Relaxed surfaces of Sn3O4 (P21/c)

Miller indices refer to the conventional cell with roughly a = 8.2 Å, b = 4.9 Å, c = 5.8 Å, beta = 94.8°. A slab's termination, or an adsorbate's site, needn't be the most stable one. Unless it was free, the lattice is the bulk crystal's, which may come from another functional.

A (100) slab (16 O and 12 Sn atoms), relaxed in r2SCAN+rVV10:
28
Lattice="4.8433 0 0 0 5.751 0 0 0 27.6876" pbc="T T F"
Sn 4.833 1.206 7.131
Sn 2.432 4.082 7.131
O 1.558 2.318 7.904
O 0.864 5.194 7.904
O 3.889 0.963 8.991
O 3.376 3.839 8.991
Sn 2.421 2.186 9.778
Sn 0 5.061 9.778
O 1.466 0.535 10.562
O 0.956 3.411 10.562
O 3.295 2.043 11.654
O 3.97 4.919 11.654
Sn 2.413 0.289 12.426
Sn 0.008 3.165 12.426
Sn 4.835 0.521 15.261
Sn 2.43 3.396 15.261
O 1.548 1.642 16.034
O 0.873 4.518 16.034
O 3.887 0.275 17.125
O 3.378 3.15 17.125
Sn 2.422 1.5 17.91
Sn 0 4.375 17.91
O 0.954 2.722 18.696
O 1.467 5.598 18.696
O 3.285 1.367 19.783
O 3.98 4.243 19.783
Sn 0.011 2.479 20.557
Sn 2.411 5.355 20.557
